Relaxed surfaces of La2MgRhO6 (P21/c)

Miller indices refer to the conventional cell with roughly a = 5.6 Å, b = 5.6 Å, c = 9.7 Å, beta = 125.2°. A slab's termination, or an adsorbate's site, needn't be the most stable one. Unless it was free, the lattice is the bulk crystal's, which may come from another functional.

A (12-1) slab (20 La, 10 Mg, 60 O and 10 Rh atoms, net moment 10 μB), relaxed in r2SCAN with the first 34 atoms held:
100
Lattice="7.839 0 0 0.0726 12.501 0 0 0 28.1364" pbc="T T F"
La 5.962 8.657 11.92
O 3.592 0.489 12.039
O 2.028 2.807 11.979
O 0.347 0.441 12.055
O 0.418 7.116 12.229
O 3.663 7.132 12.277
La 2.025 5.096 12.784
O 2.018 10.771 12.841
Rh 0.091 11.202 12.956
Mg 4.01 11.202 12.956
La 5.923 4.806 13.128
O 6.002 11.633 13.071
O 4.284 2.771 13.636
O 7.53 2.786 13.684
O 5.92 7.096 13.934
O 4.356 9.413 13.873
O 7.601 9.461 13.857
La 1.985 1.245 13.993
Mg 0.073 7.444 14.211
Rh 3.992 7.444 14.211
La 5.926 1.142 14.43
O 3.628 5.476 14.55
O 2.065 7.793 14.489
O 0.383 5.428 14.566
O 0.455 12.102 14.739
O 3.7 12.118 14.787
La 2.061 10.083 15.295
O 1.982 3.256 15.352
Rh 0.054 3.687 15.467
Mg 3.974 3.687 15.467
O 5.966 4.118 15.582
La 5.959 9.792 15.639
O 4.321 7.757 16.146
O 7.566 7.773 16.194
O 1.982 1.371 7.71
Rh 0.06 1.23 8.043
O 5.96 1.681 8.01
Mg 4.017 1.149 8.079
La 5.941 7.23 8.405
O 4.307 5.232 8.631
O 7.56 5.302 8.636
O 5.952 9.635 8.712
O 7.808 12.081 8.935
O 4.182 11.974 9.005
La 2.112 4.011 9.074
Mg 0.059 9.992 9.233
Rh 4.061 9.984 9.214
La 5.916 3.717 9.484
O 3.898 8.056 9.502
O 2.089 10.273 9.543
O 0.37 2.299 9.609
O 0.186 8.005 9.574
O 3.654 2.275 9.68
La 2.035 0.078 10.286
O 2.02 5.83 10.414
Rh 0.061 6.218 10.445
Mg 3.962 6.219 10.448
O 5.941 6.578 10.64
La 5.967 12.324 10.638
O 4.37 10.295 11.107
O 7.529 10.343 11.155
O 5.917 2.085 11.409
O 4.283 4.424 11.399
O 7.612 4.457 11.354
La 2.014 8.721 11.412
Mg 0.046 2.459 11.723
Rh 3.962 2.461 11.697
O 4.361 1.858 16.416
O 7.536 1.963 16.42
La 1.995 6.272 16.455
O 5.976 12.028 16.476
Mg 0.091 12.443 16.754
Rh 4.037 12.467 16.758
La 5.985 6.137 16.958
O 1.989 0.341 17.077
O 0.412 10.394 17.058
O 3.668 10.515 17.058
O 0.413 4.682 17.171
O 3.577 4.619 17.296
O 2.032 8.293 17.768
La 1.907 2.608 17.905
Rh 0.076 8.652 17.976
Mg 4.025 8.688 17.998
O 5.971 9.085 17.991
La 6.039 2.203 18.401
O 4.28 0.154 18.715
O 7.492 0.056 18.821
O 5.88 4.641 18.839
O 4.156 6.824 18.912
O 7.719 6.929 18.856
La 2.044 11.2 18.916
Mg 0.083 4.891 19.145
Rh 3.932 4.928 19.15
La 6.048 11.01 19.219
O 0.187 2.933 19.303
O 3.794 3.123 19.533
O 2.033 5.381 19.572
O 0.425 9.607 19.766
O 3.485 9.577 19.791
La 2.033 7.728 20.056

A (10-1) slab (8 La, 4 Mg, 24 O and 4 Rh atoms, net moment 4 μB), relaxed in r2SCAN:
40
Lattice="5.622 0 0 0 7.839 0 0 0 26.3842" pbc="T T F"
O 4.786 4.06 8.115
O 4.557 7.754 8.056
O 2.844 1.99 8.74
Rh 2.894 0.093 9.017
La 5.399 2.049 9.038
La 0.069 5.894 9.016
Mg 2.992 3.969 9.059
O 2.692 5.936 9.287
O 1.183 0.292 10.119
O 1.219 3.662 10.216
O 3.87 0.295 10.676
O 3.976 3.663 10.767
O 5.46 5.899 11.379
Mg 5.611 0.027 11.791
La 2.514 2.003 11.755
Rh 5.599 3.968 11.823
La 2.947 5.911 11.81
O 0.058 2.009 12.207
O 1.565 4.284 12.972
O 1.606 7.537 12.974
O 4.417 4.313 13.411
O 4.376 7.565 13.413
O 2.869 2.001 14.177
Rh 2.788 0.042 14.561
La 5.325 2.008 14.63
Mg 2.8 3.983 14.593
La 0.136 5.938 14.575
O 2.649 5.95 15.005
O 1.165 0.347 15.618
O 1.059 3.716 15.708
O 4.03 0.348 16.168
O 3.994 3.718 16.265
O 5.503 5.913 17.097
Mg 0.181 0.041 17.325
La 2.588 1.962 17.346
Rh 0.083 3.917 17.367
La 2.88 5.955 17.368
O 0.033 2.02 17.644
O 1.746 4.095 18.328
O 1.975 7.79 18.269

A (010) slab (8 La, 4 Mg, 24 O and 4 Rh atoms, net moment 4 μB), relaxed in r2SCAN:
40
Lattice="5.5829 0 0 -0.0509 7.8389 0 0 0 26.5196" pbc="T T F"
O 1.067 0.128 8.078
O 0.815 3.822 8.146
O 3.173 1.94 8.957
La 0.094 5.831 8.95
Rh 2.707 0.053 9.058
Mg 2.6 3.847 9.087
La 0.019 2.009 9.238
O 2.459 5.894 9.161
O 4.351 4.226 10.235
O 4.349 7.571 10.152
O 1.735 0.292 10.713
O 1.617 3.602 10.801
La 2.868 5.868 11.632
Mg 0.007 0.008 11.826
O 5.19 1.978 11.79
Rh -0.004 3.909 11.868
O 0.406 5.862 11.863
La 2.811 1.975 12.119
O 4 4.219 13.042
O 3.941 7.518 13.04
O 1.234 0.3 13.478
O 1.175 3.599 13.48
La -0.006 5.894 14.401
O 3.223 1.943 14.657
Mg 2.773 3.927 14.693
O 2.374 5.897 14.73
Rh 2.762 7.828 14.651
La 0.102 1.948 14.888
O 4.383 7.522 15.718
O 4.501 4.211 15.807
O 1.585 0.306 16.285
O 1.583 3.652 16.367
La 2.785 5.928 17.281
O 5.275 1.975 17.359
Mg 5.366 7.766 17.432
Rh 5.473 3.972 17.461
La 2.91 1.912 17.569
O 0.357 5.859 17.563
O 3.833 4.048 18.442
O 3.58 7.741 18.374

A (11-3) slab (16 La, 8 Mg, 48 O and 8 Rh atoms, net moment 8 μB), relaxed in r2SCAN:
80
Lattice="7.923 0 0 0.0194 11.1711 0 0 0 27.0618" pbc="T T F"
O 0.269 3.995 7.978
O 7.718 6.76 8.28
O 0.147 1.069 8.378
O 3.858 4.727 8.425
O 5.986 2.772 9.099
La 5.935 5.345 9.177
La 1.882 5.49 9.204
O 5.964 8.87 9.234
Rh 0.008 2.806 9.305
Rh 7.926 8.301 9.303
Mg 4.012 2.984 9.433
O 2.03 7.983 9.355
Mg 4.014 8.343 9.504
La 6.208 0.141 9.556
La 1.945 0.289 9.685
O 2.003 2.777 9.757
O 4.155 1.11 10.215
O 4.53 6.808 10.54
O 0.297 10.004 10.459
O 7.68 4.388 10.567
O 7.701 1.618 10.932
O 3.651 9.657 10.869
O 7.76 7.37 11.009
O 4.309 3.961 11.142
O 2.088 5.665 11.655
Rh 3.996 0.086 12.039
La 1.929 8.318 12.009
O 5.99 10.801 12.045
O 2.02 0.531 12.1
Rh 4.045 5.646 12.146
La 5.835 8.368 12.066
Mg 0.025 0.047 12.2
Mg 0.089 5.626 12.151
La 2.215 2.978 12.271
La 6.195 2.978 12.301
O 5.998 5.627 12.61
O 4.35 1.699 13.229
O 3.752 7.292 13.258
O 0.473 9.626 13.324
O 0.312 3.978 13.356
O 3.627 4.486 13.737
O 3.788 10.134 13.706
O 7.653 1.242 13.832
O 0.348 6.82 13.803
O 6.025 8.485 14.452
La 1.885 11.134 14.791
La 5.827 11.133 14.761
Mg 4.055 2.893 14.862
Rh 0.054 8.465 14.915
Mg 4.011 8.486 14.911
O 2.061 2.41 14.961
Rh 0.084 2.855 15.023
O 6.033 3.311 15.017
La 6.188 5.744 14.996
La 2.17 5.794 15.053
O 2.012 8.447 15.407
O 7.714 10.151 15.92
O 4.303 1.323 16.129
O 4.263 6.742 16.053
O 0.448 4.455 16.193
O 7.493 7.303 16.522
O 4.343 9.724 16.495
O 3.803 4.108 16.603
O 7.848 1.83 16.847
O 2.077 0.164 17.305
La 2.135 2.652 17.377
La 5.796 2.799 17.506
Mg 0.086 5.769 17.558
Mg 0.087 11.128 17.629
O 2.07 6.129 17.707
Rh 4.073 0.134 17.756
O 6.059 5.242 17.828
Rh 4.097 5.81 17.759
La 2.218 8.622 17.857
La 6.088 8.767 17.885
O 6.018 0.169 17.962
O 0.242 9.385 18.637
O 3.933 1.872 18.684
O 4.305 7.352 18.782
O 3.831 10.117 19.084

A (11-1) slab (12 La, 6 Mg, 36 O and 6 Rh atoms, net moment 6 μB), relaxed in r2SCAN with the first 20 atoms held:
60
Lattice="7.839 0 0 0.0363 7.923 0 0 0 26.1088" pbc="T T F"
O 5.92 7.625 11.781
O 1.982 3.534 11.91
O 0.383 5.842 11.852
O 3.628 5.893 11.852
Rh 0.054 3.906 12.155
Mg 3.974 3.906 12.155
Mg 0.073 7.868 12.155
Rh 3.992 7.868 12.155
O 5.966 4.278 12.401
O 2.028 0.187 12.529
O 4.32 1.919 12.458
O 7.565 1.97 12.459
La 2.022 5.991 13.945
La 2.025 2.104 14.019
O 0.418 4.195 14.132
O 4.321 7.551 14.09
O 7.566 7.551 14.14
O 3.663 4.195 14.183
La 5.923 1.719 14.253
La 5.962 5.755 14.327
O 5.867 3.918 7.965
O 0.061 1.878 8.228
Mg 0.045 3.908 8.224
O 2.012 7.783 8.173
Mg 4.027 7.869 8.228
O 3.928 1.956 8.277
Rh 4.066 3.894 8.306
Rh 0.099 7.882 8.339
O 2.106 3.977 8.478
O 7.848 5.919 8.549
O 4.071 5.871 8.59
O 5.987 7.872 8.647
La 2.021 1.982 9.889
La 2.059 5.989 9.969
O 0.349 0.191 10.202
La 5.936 1.787 10.166
O 4.318 3.695 10.167
O 7.564 3.663 10.215
La 5.961 5.8 10.151
O 3.666 0.216 10.281
O 0.437 1.911 15.941
O 3.589 1.9 15.905
O 5.954 3.544 15.906
O 2.041 7.447 15.885
Mg 0.111 3.905 16.132
Rh 0.063 7.848 16.147
Mg 4.01 7.841 16.122
Rh 3.965 3.886 16.191
O 5.904 0.329 16.324
O 4.348 5.866 16.445
O 7.52 5.866 16.434
O 2.014 4.211 16.633
La 2.078 1.948 17.775
La 2.004 6.234 17.825
La 6.03 1.933 17.932
La 5.935 5.498 18.035
O 3.514 0.107 18.221
O 0.312 0.18 18.212
O 4.329 3.63 18.254
O 7.452 3.711 18.306

A (21-2) slab (20 La, 10 Mg, 60 O and 10 Rh atoms, net moment 10 μB), relaxed in r2SCAN with the first 38 atoms held:
100
Lattice="7.839 0 0 0.0363 12.5536 0 0 0 28.6226" pbc="T T F"
O 5.966 1.482 11.971
O 3.628 3.187 11.96
O 4.321 9.09 12.106
O 7.566 9.074 12.154
O 5.92 4.853 12.439
La 2.061 11.461 12.82
Mg 0.073 4.965 12.871
Rh 3.992 4.965 12.871
La 5.959 11.023 12.921
O 2.065 5.078 13.302
O 3.663 0.841 13.635
O 0.418 0.857 13.587
O 4.356 6.744 13.781
O 7.601 6.791 13.797
O 2.018 8.449 13.77
La 2.022 2.62 13.976
Rh 0.091 8.725 14.121
Mg 4.01 8.725 14.121
La 5.962 2.275 14.265
O 0.419 10.658 14.444
O 6.002 9 14.471
O 3.665 10.705 14.46
O 4.321 4.055 14.606
O 7.566 4.038 14.654
O 5.956 12.371 14.939
La 2.061 6.426 15.32
La 5.959 5.988 15.421
Mg 0.109 12.484 15.371
Rh 4.028 12.484 15.371
O 2.065 0.042 15.802
O 0.455 8.375 16.088
O 3.7 8.359 16.136
O 4.356 1.708 16.281
O 7.601 1.756 16.298
O 2.018 3.413 16.271
La 2.058 10.138 16.477
Rh 0.091 3.689 16.621
Mg 4.01 3.689 16.621
La 1.986 9.117 8.163
O 0.601 10.933 8.522
O 3.643 10.917 8.592
O 1.995 6.159 8.777
O 7.838 4.286 8.982
O 4.088 4.257 9.053
La 2.044 0.018 9.249
Rh 0.134 6.173 9.233
Mg 4.056 6.222 9.229
La 5.899 12.343 9.404
O 4.232 1.324 9.539
O 0.453 8.187 9.545
O 3.62 8.201 9.495
O 6.052 6.274 9.571
O 7.615 1.467 9.684
O 5.916 9.962 10.045
La 5.89 3.544 10.2
La 2.147 3.931 10.174
Mg 0.03 9.998 10.339
Rh 4.051 9.993 10.354
O 2.085 10.15 10.724
O 0.453 5.937 11.109
O 3.658 5.955 11.209
O 4.326 11.746 11.321
O 7.627 11.832 11.313
O 2.032 0.91 11.354
La 2.054 7.699 11.512
Rh 0.068 1.233 11.63
Mg 4.012 1.231 11.611
La 5.965 7.327 11.723
O 0.44 3.113 11.974
La 5.954 9.793 16.718
O 5.969 3.963 16.9
O 0.404 5.641 16.964
O 3.661 5.657 17.018
O 4.368 11.601 17.114
O 7.578 11.556 17.158
O 5.956 7.345 17.53
La 2.033 1.31 17.783
Mg 0.16 7.491 17.875
Rh 3.982 7.456 17.903
La 5.949 0.999 18.007
O 2.104 7.508 18.238
O 0.421 3.455 18.637
O 2.015 11.229 18.632
O 3.72 3.503 18.705
O 4.437 9.272 18.743
O 7.586 9.316 18.702
La 5.997 4.829 19.04
La 1.997 5.233 18.97
Mg 3.992 11.228 19.037
Rh 0.068 11.263 19.039
O 0.25 0.661 19.285
O 3.869 0.765 19.361
O 6.023 11.378 19.502
O 4.396 6.532 19.671
O 7.528 6.505 19.718
O 5.955 2.596 20.099
La 6.037 8.3 20.056
Mg 0.136 2.324 20.233
Rh 3.828 2.437 20.296
O 2.034 2.812 20.804

A (001) slab (8 La, 4 Mg, 24 O and 4 Rh atoms, net moment 4 μB), relaxed in r2SCAN with the first 14 atoms held:
40
Lattice="5.5829 0 0 0 5.622 0 0 0 29.7409" pbc="T T F"
O 1.234 1.623 13.375
O 1.691 4.399 13.407
Mg 0.051 0 13.729
Rh 2.842 2.811 13.729
O 3.994 1.223 14.05
O 4.451 3.999 14.082
O 0.5 0.091 15.718
La 0.011 2.592 15.678
O 2.418 2.902 15.659
La 2.908 5.403 15.699
O 4.051 1.188 17.295
O 4.508 4.034 17.327
Rh 0.076 0 17.648
Mg 2.868 2.811 17.648
O 0.353 0.11 7.677
O 2.361 2.992 7.693
La 0.127 2.52 8.052
La 2.685 5.302 8.063
O 4.47 3.929 9.434
O 3.916 1.095 9.452
Rh 0.001 5.597 9.741
Mg 2.843 2.769 9.788
O 1.134 1.665 10.03
O 1.692 4.475 10.069
O 5.179 5.49 11.731
La 2.803 0.225 11.802
O 3.269 2.7 11.778
La 0.076 3.051 11.808
O 1.198 1.608 17.915
O 1.676 4.46 17.986
O 5.309 0.005 19.535
O 3.245 2.741 19.591
La 0.131 2.912 19.736
La 2.857 0.086 19.752
O 1.484 1.477 21.196
O 1.519 4.224 21.239
Rh 2.937 2.858 21.453
O 4.22 4.283 21.502
Mg 0.075 0.058 21.55
O 4.23 1.512 21.668

A (011) slab (12 La, 6 Mg, 36 O and 6 Rh atoms, net moment 6 μB), relaxed in r2SCAN with the first 22 atoms held:
60
Lattice="5.5829 0 0 -0.0509 9.6465 0 0 0 29.3455" pbc="T T F"
Mg 2.817 1.73 12.388
Mg 0 6.553 12.388
O 4.457 2.704 13.195
La 2.857 4.825 13.359
O 3.266 0.06 13.474
O 1.183 7.786 13.502
O 0.449 4.99 13.622
O 3.943 7.005 13.57
La 0.091 0.256 13.714
O 1.634 2.389 13.914
Rh 0.025 3.368 14.673
Rh 2.791 8.191 14.673
O 4 4.347 15.432
La 5.543 6.48 15.631
O 5.184 1.746 15.724
O 4.4 8.596 15.844
O 1.64 9.377 15.776
O 2.368 6.676 15.872
La 2.777 1.911 15.987
O 1.177 4.032 16.15
Mg 0.051 0.183 16.957
Mg 2.817 5.006 16.957
Mg 2.883 8.142 8.218
O 4.152 9.461 8.53
O 3.355 6.448 8.781
La 2.874 1.872 9.02
O 0.568 1.681 9.143
O 4.105 3.797 9.112
O 1.32 4.441 9.051
O 1.316 8.531 9.135
La 0.054 6.387 9.274
Rh 5.54 0.076 9.998
Rh 2.859 4.924 10.057
O 4.059 1.118 10.892
La 0.013 3.178 11.043
O 5.042 8.087 11.07
O 1.652 6.123 11.207
O 2.417 3.346 11.253
O 4.439 5.359 11.254
O 1.233 0.616 11.524
La 2.673 8.283 11.472
O 4.336 5.981 17.817
La 2.855 8.155 17.887
O 3.28 3.342 18.098
O 0.452 8.242 18.148
O 3.989 0.637 18.154
O 1.247 1.394 18.185
La 0.049 3.475 18.163
O 1.511 5.607 18.37
Rh 0.016 6.61 19.261
Rh 2.885 1.788 19.381
O 4.069 7.59 19.982
La 0.002 9.544 20.128
La 2.82 5.405 20.244
O 4.629 2.025 20.446
O 5.137 4.936 20.378
O 2.384 0.356 20.46
O 1.891 3.197 20.501
O 1.245 7.227 20.58
Mg 0.141 3.339 21.177

A (110) slab (12 La, 6 Mg, 36 O and 6 Rh atoms, net moment 6 μB), relaxed in r2SCAN with the first 23 atoms held:
60
Lattice="7.923 0 0 3.898 8.7667 0 0 0 26.8157" pbc="T T F"
O 4.286 1.143 11.362
O 9.853 4.797 11.385
O 8.278 7.051 11.911
La 2.187 2.523 12.244
La 6.075 2.508 12.32
O 3.701 6.826 12.492
O 5.912 8.536 12.599
O 4.272 4.015 12.874
Rh 3.935 8.716 13.03
Mg 7.897 8.716 13.03
O 7.624 4.65 13.186
O 5.984 0.129 13.46
O 8.194 1.839 13.567
La 5.821 6.157 13.739
La 9.708 6.142 13.815
O 3.617 1.614 14.148
O 2.043 3.868 14.675
O 7.609 7.522 14.697
Rh 3.981 3.446 14.801
Mg 7.942 3.446 14.801
O 5.919 3.023 14.927
O 4.251 8.136 14.904
O 4.344 5.277 15.454
O 8.085 3.199 8.04
La 6.285 4.254 8.866
La 1.952 4.279 8.956
O 5.909 1.587 9.066
O 7.612 8.547 9.081
O 8.147 5.79 9.327
Rh 4.021 1.607 9.491
Mg 7.915 1.802 9.509
O 3.589 6.467 9.497
O 2.008 1.812 9.867
O 4.164 3.617 9.853
La 9.716 7.819 10.199
La 5.703 7.875 10.357
O 7.545 3.33 10.693
O 7.678 0.447 11.004
O 5.914 5.627 11.098
Mg 3.929 5.254 11.197
Rh 7.89 5.218 11.28
La 6.141 0.701 15.816
La 2.091 0.683 15.889
O 7.761 5.044 16.069
O 9.869 6.851 16.194
O 8.183 2.246 16.376
Rh 7.876 6.949 16.528
O 3.769 2.856 16.656
Mg 3.946 6.902 16.821
O 6.006 7.004 16.908
O 4.161 0.06 17.044
La 2 4.314 17.325
La 5.782 4.345 17.36
O 7.834 0.033 17.676
O 5.939 2.016 18.098
O 3.835 5.341 18.113
Mg 4.008 1.588 18.183
Rh 7.96 1.846 18.221
O 2.032 1.817 18.268
O 7.962 3.642 18.738

A (013) slab (20 La, 10 Mg, 60 O and 10 Rh atoms, net moment 10 μB), relaxed in r2SCAN with the first 40 atoms held:
100
Lattice="5.5829 0 0 -0.0509 18.5985 0 0 0 28.0456" pbc="T T F"
Mg 2.817 0.897 11.752
Mg 0 10.196 11.752
O 4.457 2.142 11.976
O 1.183 11.817 12.116
La 5.543 6.627 12.243
O 5.133 16.05 12.279
O 2.368 6.916 12.356
La 2.726 16.323 12.427
O 3.943 11.17 12.559
O 1.634 2.22 12.757
Rh 0.025 3.446 12.937
Rh 2.791 12.746 12.937
O 4 4.672 13.117
O 1.64 14.321 13.315
La 2.857 9.168 13.446
O 3.215 18.575 13.518
La 0.091 0.265 13.631
O 0.449 9.441 13.594
O 4.4 13.674 13.758
O 1.177 4.751 13.897
Mg 2.817 5.995 14.122
Mg 0 15.295 14.122
O 4.457 7.24 14.346
O 1.183 16.916 14.485
O 5.184 2.55 14.649
La 5.543 11.726 14.613
O 2.368 12.015 14.726
La 2.777 2.823 14.797
O 3.943 16.269 14.929
O 1.634 7.318 15.126
Rh 0.025 8.544 15.306
Rh 2.791 17.844 15.306
O 4 9.77 15.487
O 1.691 0.82 15.684
La 2.857 14.266 15.816
O 3.266 5.074 15.887
La 0.091 5.363 16
O 0.449 14.539 15.964
O 4.451 0.173 16.128
O 1.177 9.849 16.267
O 3.806 1.074 7.963
Rh 2.754 2.665 8.334
O 1.229 3.752 8.418
O 3.035 8.717 8.906
La 2.81 17.705 8.871
O 0.484 17.991 8.916
O 4.171 3.568 9.152
La 5.418 8.671 9.153
O 1.679 12.956 9.268
Mg 0.005 5.04 9.388
O 4.297 15.744 9.499
Mg 2.828 14.445 9.597
O 1.075 6.716 9.81
O 5.099 10.774 9.828
La 5.466 1.57 9.853
O 2.287 1.781 9.973
La 2.736 11.145 10.119
O 4 6.126 10.166
O 1.597 15.775 10.307
Rh 2.726 7.647 10.501
Rh -0.038 16.954 10.518
O 3.959 18.208 10.771
O 1.529 9.165 11.009
La 0.195 13.731 11.109
La 2.82 4.202 11.164
O 0.433 4.343 11.206
O 3.429 13.513 11.205
O 4.332 8.557 11.374
O 1.157 18.221 11.524
Mg 0.074 1.774 16.441
Mg 2.83 11.061 16.449
O 4.386 12.436 16.753
O 1.26 3.395 16.896
La -0.035 16.774 16.928
O 5.052 7.66 17.022
O 2.348 17.084 17.085
O 4.102 2.794 17.311
La 2.637 7.996 17.261
O 1.619 12.41 17.323
Rh 2.844 4.347 17.735
Rh 0.094 13.63 17.735
O 1.632 5.883 17.988
O 4.017 14.8 18.043
La 3.004 0.838 18.234
O 0.619 1.022 18.307
La 0.032 10.333 18.298
O 3.258 10.421 18.361
O 4.496 5.302 18.557
O 1.379 14.775 18.634
Mg 0.109 6.853 18.736
Mg 2.744 16.212 18.819
O 4.357 17.483 18.979
O 1.02 8.483 19.109
La 2.991 12.76 19.1
La 0.004 3.328 19.216
O 2.403 3.378 19.325
O 5.321 12.517 19.361
O 1.726 17.638 19.85
Rh 0.084 18.529 19.812
O 4.504 1.402 20.166
